Relaxed structures from a DFT study of these cases, among others:
- the reaction ZrBr* + F* + HBr(g) → ZrBr2* + HF(g) at a top Zr atom (originally bonded to 6 F) on β-ZrF4(100)
- the reaction ZrBr2* + 2 F* → Zr vacancy + ZrF2Br2(g) at a top Zr atom (originally bonded to 6 F) on β-ZrF4(100)
- the reaction Zr* + 4 F* → Zr vacancy + ZrF4(g) at a top Zr atom (originally bonded to 6 F) on β-ZrF4(100)
- the reaction Zr* + 4 F* + 2 HBr(g) → Zr vacancy + ZrF2Br2(g) + 2 HF(g) at a top Zr atom (originally bonded to 6 F) on β-ZrF4(100)
- the etch reaction ZrF4(s) + 2 HBr(g) → ZrF2Br2(g) + 2 HF(g) of bulk ZrF4 (C2/c)
- the reaction ZrBr* + F* + SiBr4(g) → ZrBr2* + SiFBr3(g) at a top Zr atom (originally bonded to 6 F) on β-ZrF4(100)
- the reaction Zr* + 4 F* + 2 SiBr4(g) → Zr vacancy + ZrF2Br2(g) + 2 SiFBr3(g) at a top Zr atom (originally bonded to 6 F) on β-ZrF4(100)
- a top Zr atom (originally bonded to 6 F) carrying 1 Br (the surface has 1 F fewer) on β-ZrF4(100)

They can include metastable forms and reference structures, such as a clean host or a free molecule. Learned potentials proposed many of the starting structures, and made any amorphous part.

A slab (2 Br, 126 F and 32 Zr atoms), relaxed in r2SCAN+rVV10 with the first 54 atoms held:
160
Lattice="12.5928 0 0 3.1541 12.1914 0 0 0 32.5" pbc="T T F"
F 8.293 0.229 6.013
F 3.203 1.425 6
F 3.574 6.325 6.014
F 11.076 7.521 6
F 10.513 4.226 6.604
F 6.764 6.041 6.618
F 5.794 10.322 6.604
F 14.638 12.137 6.618
F 1.495 4.386 6.896
F 9.369 10.482 6.896
F 5.878 0.895 7.079
F 13.751 6.991 7.079
F 4.005 3.724 7.285
F 11.879 9.819 7.285
Zr 4.113 1.719 7.613
Zr 2.83 5.574 7.57
Zr 11.987 7.815 7.613
Zr 10.704 11.67 7.57
F 10.845 2.102 8.087
F 6.126 8.197 8.088
F 8.74 5.354 8.188
F 4.021 11.45 8.188
F 11.486 5.972 8.32
F 6.767 12.068 8.32
F 4.787 5.819 8.4
F 12.66 11.915 8.4
Zr 11.532 0.152 8.48
Zr 10.416 4.125 8.471
Zr 6.812 6.248 8.48
Zr 5.697 10.221 8.471
F 7.436 0.999 9.049
F 2.662 2.151 9
F 2.717 7.094 9.049
F 10.536 8.247 9.001
F 0.376 1.393 9.327
F 5.309 2.244 9.284
F 8.855 3.015 9.265
F 12.305 3.808 9.312
F 6.688 4.335 9.289
F 8.249 7.488 9.327
F 13.182 8.34 9.285
F 4.135 9.111 9.265
F 7.586 9.904 9.312
F 14.561 10.431 9.289
F 2.225 4.56 9.396
F 10.1 10.656 9.396
F 10.72 0.757 10.428
Zr 7.088 2.545 10.386
Zr 1.327 2.974 10.4
F 10.132 5.055 10.414
F 6.001 6.853 10.428
Zr 2.369 8.641 10.386
Zr 9.201 9.069 10.4
F 5.413 11.15 10.414
F 6.209 0.952 11.436
F 1.834 1.198 11.442
F 8.635 1.645 11.511
F 12.271 2.469 11.54
F 3.094 3.344 11.497
F 5.619 3.481 11.542
F 8.026 4.051 11.478
F 13.402 4.659 11.537
F 14.086 7.068 11.467
F 9.703 7.28 11.45
F 3.926 7.731 11.477
F 10.963 9.42 11.497
F 3.313 10.135 11.466
F 8.664 10.736 11.533
F 7.566 8.551 11.568
F 13.493 9.582 11.558
F 12.212 0.089 12.328
Zr 9.386 5.389 12.35
Zr 4.661 11.487 12.34
Zr 10.61 1.465 12.362
F 10.287 3.488 12.384
F 7.498 6.19 12.381
Zr 5.886 7.565 12.37
F 5.578 9.587 12.384
F 5.108 5.685 12.754
F 11.391 5.685 12.788
F 6.671 11.783 12.763
F 12.962 11.795 12.783
F 2.708 5.2 13.121
F 10.557 11.257 13.108
Zr 8.679 12.076 13.147
F 4.621 1.791 13.151
Zr 4.304 3.823 13.163
Zr 13.409 5.992 13.179
F 12.483 7.882 13.185
Zr 12.176 9.907 13.175
F 1.513 0.673 13.938
F 6.933 1.24 13.957
F 9.337 1.824 14.038
F 11.834 1.869 14.002
F 2.686 2.857 14.05
F 6.239 3.63 14.041
F 13.113 4.054 13.989
F 9.38 6.742 13.973
F 2.163 7.349 14.038
F 4.555 7.896 13.957
F 8.37 10.136 14.043
F 3.91 10.447 14.022
F 8.662 4.316 14.077
F 7.084 7.963 14.091
F 10.534 8.914 14.059
F 14.101 9.757 14.08
F 4.867 0.188 15.076
Zr 0.98 2.325 15.116
Zr 7.797 2.704 15.114
F 4.19 4.633 15.099
Zr 8.852 8.397 15.146
F 11.999 10.677 15.089
F 12.723 6.255 15.158
Zr 3.114 8.853 15.154
F 12.716 0.708 16.133
F 4.929 9.245 16.08
F 8.251 0.907 16.209
F 2.592 1.456 16.189
F 6.074 2.171 16.206
F 12.017 3.143 16.2
F 1.85 3.93 16.228
F 8.114 6.754 16.219
F 3.514 7.06 16.212
F 10.517 7.459 16.267
F 13.922 8.371 16.252
F 9.756 9.941 16.271
F 9.43 3.138 16.399
F 7.263 4.271 16.422
F 7.454 9.121 16.504
F 2.777 10.36 16.54
Zr 4.473 1.104 17.031
Zr 3.341 5.133 17.038
Zr 12.414 7.254 17.087
Zr 11.218 11.208 17.05
F 13.298 11.447 17.13
F 6.713 11.456 17.1
F 5.372 5.73 17.243
F 4.101 3.19 17.28
F 14.138 6.108 17.439
F 11.892 9.261 17.403
F 9.343 12.124 17.387
F 11.687 5.286 17.5
F 10.608 1.444 17.893
Zr 10.807 3.496 17.909
Zr 7.302 5.728 17.871
Zr 5.957 9.641 17.941
Zr 15.154 11.988 17.897
F 9.227 5.052 18.072
F 4.475 11.225 18.168
F 6.95 7.613 18.452
F 4.502 8.6 18.605
F 4.319 1.122 18.896
Br 0.598 2.176 18.873
F 3.441 5.125 18.91
F 11.335 11.426 18.91
F 12.314 7.297 18.965
F 6.893 4.785 19.445
F 6.903 10.138 19.491
F 10.416 3.466 19.744
Br 14.528 11.062 20.102

A slab (2 Br, 126 F and 32 Zr atoms), relaxed in r2SCAN+rVV10 with the first 54 atoms held:
160
Lattice="12.5928 0 0 3.1541 12.1914 0 0 0 32.5" pbc="T T F"
F 8.293 0.229 6.013
F 3.203 1.425 6
F 3.574 6.325 6.014
F 11.076 7.521 6
F 10.513 4.226 6.604
F 6.764 6.041 6.618
F 5.794 10.322 6.604
F 14.638 12.137 6.618
F 1.495 4.386 6.896
F 9.369 10.482 6.896
F 5.878 0.895 7.079
F 13.751 6.991 7.079
F 4.005 3.724 7.285
F 11.879 9.819 7.285
Zr 4.113 1.719 7.613
Zr 2.83 5.574 7.57
Zr 11.987 7.815 7.613
Zr 10.704 11.67 7.57
F 10.845 2.102 8.087
F 6.126 8.197 8.088
F 8.74 5.354 8.188
F 4.021 11.45 8.188
F 11.486 5.972 8.32
F 6.767 12.068 8.32
F 4.787 5.819 8.4
F 12.66 11.915 8.4
Zr 11.532 0.152 8.48
Zr 10.416 4.125 8.471
Zr 6.812 6.248 8.48
Zr 5.697 10.221 8.471
F 7.436 0.999 9.049
F 2.662 2.151 9
F 2.717 7.094 9.049
F 10.536 8.247 9.001
F 0.376 1.393 9.327
F 5.309 2.244 9.284
F 8.855 3.015 9.265
F 12.305 3.808 9.312
F 6.688 4.335 9.289
F 8.249 7.488 9.327
F 13.182 8.34 9.285
F 4.135 9.111 9.265
F 7.586 9.904 9.312
F 14.561 10.431 9.289
F 2.225 4.56 9.396
F 10.1 10.656 9.396
F 10.72 0.757 10.428
Zr 7.088 2.545 10.386
Zr 1.327 2.974 10.4
F 10.132 5.055 10.414
F 6.001 6.853 10.428
Zr 2.369 8.641 10.386
Zr 9.201 9.069 10.4
F 5.413 11.15 10.414
F 6.206 0.956 11.443
F 14.089 7.035 11.424
F 9.709 7.284 11.441
F 1.831 1.193 11.457
F 8.639 1.647 11.495
F 3.085 3.341 11.505
F 8.027 4.059 11.457
F 3.92 7.743 11.494
F 10.951 9.437 11.512
F 13.493 9.582 11.542
F 3.309 10.156 11.456
F 8.666 10.747 11.532
F 12.28 2.457 11.565
F 5.617 3.464 11.56
F 13.388 4.632 11.55
F 7.57 8.552 11.563
Zr 9.383 5.393 12.339
Zr 4.664 11.484 12.345
F 12.212 0.098 12.374
Zr 10.607 1.468 12.368
F 10.288 3.488 12.381
F 7.493 6.192 12.371
Zr 5.892 7.555 12.365
F 5.576 9.576 12.371
F 5.078 5.676 12.739
F 12.959 11.792 12.739
F 11.385 5.671 12.781
F 6.666 11.775 12.791
F 12.475 7.881 13.097
F 10.564 11.266 13.137
F 4.599 1.785 13.177
Zr 4.289 3.81 13.186
F 2.678 5.167 13.152
Zr 13.396 5.99 13.151
Zr 12.188 9.919 13.175
Zr 8.688 12.083 13.156
F 2.193 7.369 13.922
F 1.484 0.64 13.994
F 6.919 1.265 13.957
F 9.309 1.816 13.994
F 8.617 4.358 14.016
F 9.402 6.78 13.954
F 4.603 7.862 13.983
F 14.09 9.735 14.049
F 8.393 10.117 14.007
F 3.917 10.402 14.002
F 11.802 1.861 14.093
F 2.639 2.832 14.074
F 6.222 3.663 14.056
F 13.07 4.056 14.089
F 7.096 7.966 14.073
F 10.609 8.941 14.121
F 4.88 0.153 15.095
Zr 7.812 2.747 15.116
F 4.156 4.594 15.123
F 12.741 6.348 15.075
Zr 8.862 8.413 15.133
Zr 3.115 8.798 15.102
F 12.08 10.795 15.102
Zr 0.95 2.287 15.172
F 4.854 9.236 16.149
F 8.231 1.004 16.222
F 2.596 1.448 16.24
F 6.025 2.199 16.166
F 9.54 3.284 16.155
F 8.071 6.756 16.194
F 3.472 7 16.165
F 13.961 8.314 16.21
F 9.759 10.05 16.234
F 0.185 0.665 16.31
F 1.835 3.87 16.304
F 10.442 7.602 16.292
F 15.238 10.377 16.368
F 12.101 3.002 16.528
F 7.284 4.242 16.49
F 7.459 9.136 16.464
Zr 4.487 1.111 17.044
F 11.447 5.411 17.037
Zr 12.369 7.263 17.03
Zr 11.229 11.277 17.03
Zr 3.306 5.122 17.06
F 6.748 11.441 17.146
F 5.345 5.757 17.222
F 4.095 3.204 17.344
F 12.002 9.347 17.28
F 13.298 11.93 17.251
F 14.053 6.064 17.428
F 9.38 12.187 17.431
Zr 7.262 5.747 17.881
Zr 15.192 11.678 17.949
Zr 10.713 3.649 17.963
Zr 6.039 9.576 17.961
F 9.173 5.155 18.178
F 4.518 11.079 18.201
F 7.071 7.659 18.468
F 9.359 2.47 18.614
F 4.625 8.475 18.627
F 4.305 1.129 18.909
F 3.414 5.197 18.928
F 12.147 7.266 18.889
F 11.328 11.298 18.901
Br 12.358 1.65 19.329
F 11.376 4.466 19.53
F 6.776 4.874 19.47
F 6.901 10.151 19.531
Br 14.42 10.109 19.702

A slab (2 Br, 126 F and 32 Zr atoms), relaxed in r2SCAN+rVV10 with the first 54 atoms held:
160
Lattice="12.5928 0 0 3.1541 12.1914 0 0 0 32.5" pbc="T T F"
F 8.293 0.229 6.013
F 3.203 1.425 6
F 3.574 6.325 6.014
F 11.076 7.521 6
F 10.513 4.226 6.604
F 6.764 6.041 6.618
F 5.794 10.322 6.604
F 14.638 12.137 6.618
F 1.495 4.386 6.896
F 9.369 10.482 6.896
F 5.878 0.895 7.079
F 13.751 6.991 7.079
F 4.005 3.724 7.285
F 11.879 9.819 7.285
Zr 4.113 1.719 7.613
Zr 2.83 5.574 7.57
Zr 11.987 7.815 7.613
Zr 10.704 11.67 7.57
F 10.845 2.102 8.087
F 6.126 8.197 8.088
F 8.74 5.354 8.188
F 4.021 11.45 8.188
F 11.486 5.972 8.32
F 6.767 12.068 8.32
F 4.787 5.819 8.4
F 12.66 11.915 8.4
Zr 11.532 0.152 8.48
Zr 10.416 4.125 8.471
Zr 6.812 6.248 8.48
Zr 5.697 10.221 8.471
F 7.436 0.999 9.049
F 2.662 2.151 9
F 2.717 7.094 9.049
F 10.536 8.247 9.001
F 0.376 1.393 9.327
F 5.309 2.244 9.284
F 8.855 3.015 9.265
F 12.305 3.808 9.312
F 6.688 4.335 9.289
F 8.249 7.488 9.327
F 13.182 8.34 9.285
F 4.135 9.111 9.265
F 7.586 9.904 9.312
F 14.561 10.431 9.289
F 2.225 4.56 9.396
F 10.1 10.656 9.396
F 10.72 0.757 10.428
Zr 7.088 2.545 10.386
Zr 1.327 2.974 10.4
F 10.132 5.055 10.414
F 6.001 6.853 10.428
Zr 2.369 8.641 10.386
Zr 9.201 9.069 10.4
F 5.413 11.15 10.414
F 1.835 1.192 11.445
F 8.029 4.063 11.446
F 14.077 7.054 11.443
F 6.207 0.963 11.459
F 8.639 1.648 11.482
F 3.099 3.355 11.481
F 9.705 7.294 11.461
F 3.922 7.729 11.496
F 10.985 9.437 11.46
F 13.504 9.58 11.543
F 3.313 10.135 11.485
F 8.672 10.739 11.538
F 12.282 2.457 11.56
F 5.623 3.475 11.561
F 13.398 4.638 11.555
F 7.562 8.553 11.566
Zr 9.381 5.389 12.337
F 12.212 0.086 12.363
Zr 10.612 1.467 12.361
F 10.295 3.491 12.383
F 7.491 6.198 12.367
Zr 5.882 7.557 12.373
F 5.575 9.579 12.381
Zr 4.663 11.485 12.353
F 12.968 11.785 12.731
F 5.095 5.683 12.79
F 11.384 5.702 12.777
F 6.67 11.777 12.767
Zr 12.184 9.919 13.143
F 10.567 11.277 13.094
F 4.593 1.785 13.173
Zr 4.282 3.806 13.176
F 2.694 5.199 13.151
Zr 13.401 5.988 13.171
F 12.491 7.894 13.169
Zr 8.677 12.085 13.162
F 9.273 1.778 13.95
F 10.507 8.922 13.943
F 1.494 0.647 13.953
F 6.888 1.219 14.029
F 2.594 2.854 13.982
F 8.596 4.329 13.984
F 9.36 6.721 13.991
F 2.187 7.392 13.955
F 4.594 7.9 14.008
F 8.368 10.164 14.028
F 11.788 1.863 14.07
F 6.222 3.625 14.062
F 13.047 4.064 14.06
F 7.103 7.977 14.085
F 14.121 9.772 14.066
F 3.978 10.405 14.087
F 4.817 0.191 15.108
Zr 7.83 2.722 15.109
F 4.142 4.512 15.132
F 12.784 6.301 15.116
Zr 8.892 8.426 15.09
Zr 3.084 8.825 15.146
F 12.023 10.672 15.06
Zr 0.947 2.3 15.159
F 9.614 3.231 16.019
F 2.677 1.502 16.13
F 0.223 0.624 16.187
F 8.273 0.986 16.231
F 6.066 2.272 16.239
F 3.444 6.95 16.16
F 10.52 7.542 16.158
F 9.818 9.955 16.206
F 1.85 3.89 16.261
F 8.075 6.927 16.321
F 13.944 8.325 16.255
F 4.856 8.99 16.338
F 7.483 9.309 16.406
F 12.15 3.014 16.496
F 7.422 4.296 16.456
F 2.771 10.36 16.504
Zr 4.523 1.176 17.04
Zr 11.274 11.233 17.032
Zr 3.299 5.104 17.061
F 11.46 5.334 17.124
F 5.374 5.578 17.141
Zr 12.361 7.207 17.068
F 13.297 11.644 17.112
F 6.595 11.538 17.219
F 9.358 12.116 17.266
F 4.063 3.191 17.447
F 11.951 9.271 17.373
F 14.058 6.048 17.479
Zr 10.591 3.553 17.915
Zr 7.272 5.752 17.865
Zr 6.118 9.699 17.87
Zr 15.236 11.908 17.996
F 11.011 1.499 18.17
F 9.22 5.379 18.174
F 6.508 7.663 18.284
F 4.374 10.49 18.403
F 8.86 2.931 18.5
F 4.585 1.086 18.909
F 3.499 5.342 18.915
F 12.099 7.183 18.925
F 11.253 11.357 18.899
Br 1.244 1.221 19.131
F 11.474 3.945 19.527
F 7.046 9.943 19.484
F 6.825 5.181 19.589
Br 14.301 10.692 19.96

A slab (2 Br, 126 F and 32 Zr atoms), relaxed in r2SCAN+rVV10 with the first 54 atoms held:
160
Lattice="12.5928 0 0 3.1541 12.1914 0 0 0 32.5" pbc="T T F"
F 8.293 0.229 6.013
F 3.203 1.425 6
F 3.574 6.325 6.014
F 11.076 7.521 6
F 10.513 4.226 6.604
F 6.764 6.041 6.618
F 5.794 10.322 6.604
F 14.638 12.137 6.618
F 1.495 4.386 6.896
F 9.369 10.482 6.896
F 5.878 0.895 7.079
F 13.751 6.991 7.079
F 4.005 3.724 7.285
F 11.879 9.819 7.285
Zr 4.113 1.719 7.613
Zr 2.83 5.574 7.57
Zr 11.987 7.815 7.613
Zr 10.704 11.67 7.57
F 10.845 2.102 8.087
F 6.126 8.197 8.088
F 8.74 5.354 8.188
F 4.021 11.45 8.188
F 11.486 5.972 8.32
F 6.767 12.068 8.32
F 4.787 5.819 8.4
F 12.66 11.915 8.4
Zr 11.532 0.152 8.48
Zr 10.416 4.125 8.471
Zr 6.812 6.248 8.48
Zr 5.697 10.221 8.471
F 7.436 0.999 9.049
F 2.662 2.151 9
F 2.717 7.094 9.049
F 10.536 8.247 9.001
F 0.376 1.393 9.327
F 5.309 2.244 9.284
F 8.855 3.015 9.265
F 12.305 3.808 9.312
F 6.688 4.335 9.289
F 8.249 7.488 9.327
F 13.182 8.34 9.285
F 4.135 9.111 9.265
F 7.586 9.904 9.312
F 14.561 10.431 9.289
F 2.225 4.56 9.396
F 10.1 10.656 9.396
F 10.72 0.757 10.428
Zr 7.088 2.545 10.386
Zr 1.327 2.974 10.4
F 10.132 5.055 10.414
F 6.001 6.853 10.428
Zr 2.369 8.641 10.386
Zr 9.201 9.069 10.4
F 5.413 11.15 10.414
F 6.198 0.953 11.428
F 14.091 7.05 11.449
F 9.707 7.291 11.449
F 1.828 1.191 11.453
F 8.638 1.641 11.488
F 3.09 3.343 11.497
F 8.032 4.051 11.459
F 3.922 7.742 11.496
F 10.972 9.437 11.487
F 3.312 10.152 11.466
F 8.663 10.741 11.525
F 12.279 2.458 11.564
F 5.623 3.476 11.56
F 13.397 4.637 11.554
F 7.56 8.555 11.562
F 13.508 9.576 11.558
Zr 9.385 5.389 12.336
F 12.208 0.095 12.375
Zr 10.606 1.465 12.364
F 10.293 3.488 12.389
F 7.496 6.191 12.354
Zr 5.886 7.558 12.368
F 5.57 9.582 12.392
Zr 4.66 11.486 12.351
F 12.964 11.782 12.742
F 5.086 5.688 12.759
F 11.396 5.69 12.767
F 6.662 11.781 12.772
F 2.689 5.185 13.137
F 10.559 11.27 13.111
Zr 8.68 12.081 13.14
F 4.594 1.791 13.153
Zr 4.289 3.814 13.18
Zr 13.407 5.994 13.17
F 12.498 7.89 13.151
Zr 12.183 9.914 13.167
F 6.903 1.271 13.932
F 1.486 0.657 13.978
F 9.294 1.783 13.972
F 8.612 4.336 14.011
F 9.392 6.735 13.959
F 2.198 7.364 14.003
F 4.591 7.895 14.005
F 10.546 8.923 14.024
F 8.367 10.128 14.009
F 11.792 1.869 14.087
F 2.64 2.847 14.056
F 6.217 3.67 14.063
F 13.066 4.061 14.065
F 7.091 7.943 14.069
F 14.105 9.757 14.104
F 3.923 10.426 14.051
F 4.862 0.183 15.067
Zr 7.81 2.726 15.098
F 4.15 4.609 15.117
F 12.747 6.319 15.105
Zr 8.861 8.391 15.109
F 12.013 10.72 15.076
Zr 0.944 2.307 15.16
Zr 3.127 8.829 15.162
F 9.588 3.19 16.091
F 8.17 0.978 16.194
F 2.585 1.476 16.22
F 6.002 2.223 16.154
F 8.096 6.749 16.213
F 3.516 7.043 16.239
F 10.484 7.563 16.222
F 4.899 9.247 16.21
F 9.745 9.983 16.211
F 0.181 0.664 16.272
F 1.852 3.905 16.268
F 13.958 8.346 16.257
F 7.467 9.117 16.441
F 12.147 3.029 16.518
F 7.373 4.199 16.525
F 2.764 10.366 16.578
Zr 4.477 1.13 17.007
Zr 11.18 11.242 17.011
F 6.689 11.444 17.029
Zr 3.319 5.129 17.058
F 11.469 5.371 17.124
Zr 12.37 7.241 17.053
F 13.21 11.833 17.052
F 5.383 5.656 17.201
F 11.945 9.318 17.328
F 9.322 12.132 17.342
F 4.068 3.194 17.359
F 14.075 6.077 17.438
Zr 10.652 3.578 17.942
Zr 7.298 5.721 17.89
Zr 6.136 9.65 17.977
Zr 15.049 11.853 17.95
F 9.247 5.256 18.205
F 11.365 1.541 18.43
F 6.883 7.625 18.408
F 9.065 2.739 18.609
F 4.598 8.873 18.791
F 4.435 1.105 18.881
F 3.449 5.221 18.925
F 12.14 7.235 18.913
F 11.283 11.389 18.875
Br 4.754 11.993 19.15
F 7.399 10.062 19.315
F 11.61 4.021 19.501
F 6.836 4.947 19.533
Br 14.189 10.355 19.732

A slab (2 Br, 126 F and 32 Zr atoms), relaxed in r2SCAN+rVV10 with the first 54 atoms held:
160
Lattice="12.5928 0 0 3.1541 12.1914 0 0 0 32.5" pbc="T T F"
F 8.293 0.229 6.013
F 3.203 1.425 6
F 3.574 6.325 6.014
F 11.076 7.521 6
F 10.513 4.226 6.604
F 6.764 6.041 6.618
F 5.794 10.322 6.604
F 14.638 12.137 6.618
F 1.495 4.386 6.896
F 9.369 10.482 6.896
F 5.878 0.895 7.079
F 13.751 6.991 7.079
F 4.005 3.724 7.285
F 11.879 9.819 7.285
Zr 4.113 1.719 7.613
Zr 2.83 5.574 7.57
Zr 11.987 7.815 7.613
Zr 10.704 11.67 7.57
F 10.845 2.102 8.087
F 6.126 8.197 8.088
F 8.74 5.354 8.188
F 4.021 11.45 8.188
F 11.486 5.972 8.32
F 6.767 12.068 8.32
F 4.787 5.819 8.4
F 12.66 11.915 8.4
Zr 11.532 0.152 8.48
Zr 10.416 4.125 8.471
Zr 6.812 6.248 8.48
Zr 5.697 10.221 8.471
F 7.436 0.999 9.049
F 2.662 2.151 9
F 2.717 7.094 9.049
F 10.536 8.247 9.001
F 0.376 1.393 9.327
F 5.309 2.244 9.284
F 8.855 3.015 9.265
F 12.305 3.808 9.312
F 6.688 4.335 9.289
F 8.249 7.488 9.327
F 13.182 8.34 9.285
F 4.135 9.111 9.265
F 7.586 9.904 9.312
F 14.561 10.431 9.289
F 2.225 4.56 9.396
F 10.1 10.656 9.396
F 10.72 0.757 10.428
Zr 7.088 2.545 10.386
Zr 1.327 2.974 10.4
F 10.132 5.055 10.414
F 6.001 6.853 10.428
Zr 2.369 8.641 10.386
Zr 9.201 9.069 10.4
F 5.413 11.15 10.414
F 9.705 7.289 11.448
F 6.211 0.964 11.463
F 1.833 1.192 11.451
F 8.641 1.645 11.492
F 3.106 3.344 11.465
F 5.62 3.482 11.541
F 8.025 4.056 11.47
F 14.091 7.058 11.464
F 3.923 7.74 11.49
F 10.975 9.437 11.475
F 13.494 9.583 11.537
F 3.306 10.15 11.472
F 12.284 2.454 11.56
F 13.398 4.637 11.557
F 7.561 8.552 11.555
F 8.676 10.737 11.551
Zr 9.384 5.39 12.339
Zr 4.664 11.484 12.344
F 12.211 0.095 12.381
Zr 10.609 1.467 12.369
F 10.295 3.488 12.368
F 7.494 6.194 12.386
Zr 5.886 7.562 12.369
F 5.572 9.584 12.371
F 5.094 5.689 12.759
F 11.391 5.689 12.762
F 6.67 11.785 12.772
F 12.966 11.786 12.754
F 2.695 5.19 13.116
F 10.568 11.276 13.122
F 4.613 1.794 13.179
Zr 4.296 3.815 13.152
Zr 13.398 5.986 13.18
F 12.496 7.888 13.158
Zr 12.177 9.911 13.15
Zr 8.681 12.082 13.176
F 2.607 2.836 13.95
F 1.497 0.638 13.968
F 6.896 1.236 14.025
F 9.296 1.803 13.984
F 6.255 3.649 14.029
F 8.682 4.328 14.046
F 9.388 6.742 13.96
F 2.167 7.324 14.048
F 4.566 7.893 13.984
F 10.522 8.919 13.988
F 14.132 9.737 14.034
F 11.812 1.903 14.071
F 13.072 4.081 14.075
F 7.086 8.017 14.057
F 8.368 10.163 14.054
F 3.959 10.417 14.053
F 4.825 0.194 15.117
Zr 0.995 2.303 15.129
Zr 7.815 2.747 15.123
F 4.159 4.537 15.085
F 12.665 6.311 15.119
Zr 8.869 8.396 15.119
Zr 3.095 8.837 15.138
F 12.055 10.661 15.077
F 2.661 1.463 16.135
F 7.986 6.812 16.134
F 12.745 0.702 16.203
F 8.224 0.962 16.228
F 6.051 2.267 16.232
F 9.584 3.069 16.226
F 1.925 3.875 16.217
F 3.491 7.05 16.242
F 10.483 7.552 16.215
F 13.924 8.364 16.248
F 4.879 9.147 16.223
F 9.814 9.976 16.196
F 7.448 4.294 16.447
F 12.214 3.123 16.497
F 7.53 9.227 16.514
F 2.739 10.391 16.471
Zr 3.368 5.13 17.046
Zr 11.247 11.233 17.021
Zr 4.511 1.163 17.056
F 5.39 5.559 17.111
Zr 12.371 7.258 17.059
F 13.291 11.666 17.101
F 11.326 5.402 17.244
F 6.626 11.51 17.235
F 14.042 6.026 17.346
F 9.341 12.116 17.311
F 4.06 3.182 17.427
F 11.939 9.288 17.412
Zr 10.781 3.556 17.907
Zr 7.344 5.799 17.947
Zr 6.083 9.658 17.894
Zr 15.202 11.888 17.978
F 10.849 1.536 18.203
F 6.165 7.653 18.213
F 9.009 4.395 18.403
F 4.329 10.536 18.365
F 8.659 6.995 18.65
F 4.538 1.101 18.927
F 3.426 5.329 18.908
F 12.288 7.193 18.929
F 11.292 11.448 18.884
Br 1.129 1.293 19.113
F 6.595 5.028 19.491
F 6.923 9.929 19.548
F 11.522 3.863 19.599
Br 14.269 10.721 19.965

A molecule (2 Br, 2 F and 1 Zr atoms), relaxed in r2SCAN+rVV10:
5
pbc="F F F"
Zr -0.04 -0.118 -0.002
F -1.431 -0.792 -1.077
F 0.65 -1.533 1.031
Br -0.938 1.645 1.504
Br 1.759 0.798 -1.456
